Relaxed surfaces of Ti3Nb2B6 (Cmmm)

Miller indices refer to the conventional cell with roughly a = 3.1 Å, b = 22.6 Å, c = 3.3 Å. A slab's termination, or an adsorbate's site, needn't be the most stable one. Unless it was free, the lattice is the bulk crystal's, which may come from another functional.

A (010) slab with Ti beyond the crystal's formula (B6Nb2Ti4), relaxed in r2SCAN:
12
Lattice="3.0733 0 0 0 3.2744 0 0 0 26.0647" pbc="T T F"
Ti 0 0 7.546
B 1.537 1.637 8.216
B 0 1.637 9.174
Ti 1.537 0 9.915
Nb 0 1.637 11.738
B 1.537 0 12.537
B 0 0 13.528
Nb 1.537 1.637 14.327
Ti 0 0 16.15
B 1.537 1.637 16.891
B 0 1.637 17.849
Ti 1.537 0 18.519

A (010) slab with B4Ti3 beyond the crystal's formula (B10Nb2Ti6), relaxed in r2SCAN:
18
Lattice="3.0733 0 0 0 3.2744 0 0 0 31.1451" pbc="T T F"
Ti 0 0 7.475
B 1.537 1.637 8.161
B 0 1.637 9.063
Ti 1.537 0 9.937
B 0 1.637 10.831
B 1.537 1.637 11.748
Ti 0 0 12.465
Nb 1.537 1.637 14.282
B 0 0 15.074
B 1.537 0 16.071
Nb 0 1.637 16.863
Ti 1.537 0 18.68
B 0 1.637 19.397
B 1.537 1.637 20.314
Ti 0 0 21.208
B 1.537 1.637 22.082
B 0 1.637 22.984
Ti 1.537 0 23.67

A (010) slab with B2Nb2Ti2 beyond the crystal's formula (B8Nb4Ti5), relaxed in r2SCAN:
17
Lattice="3.0733 0 0 0 3.2744 0 0 0 32.2691" pbc="T T F"
Ti 0 0 7.502
Nb 1.537 1.637 9.187
B 0 0 10.019
B 1.537 0 11.013
Nb 0 1.637 11.795
Ti 1.537 0 13.594
B 0 1.637 14.336
B 1.537 1.637 15.257
Ti 0 0 16.135
B 1.537 1.637 17.012
B 0 1.637 17.933
Ti 1.537 0 18.675
Nb 0 1.637 20.474
B 1.537 0 21.256
B 0 0 22.25
Nb 1.537 1.637 23.082
Ti 0 0 24.767
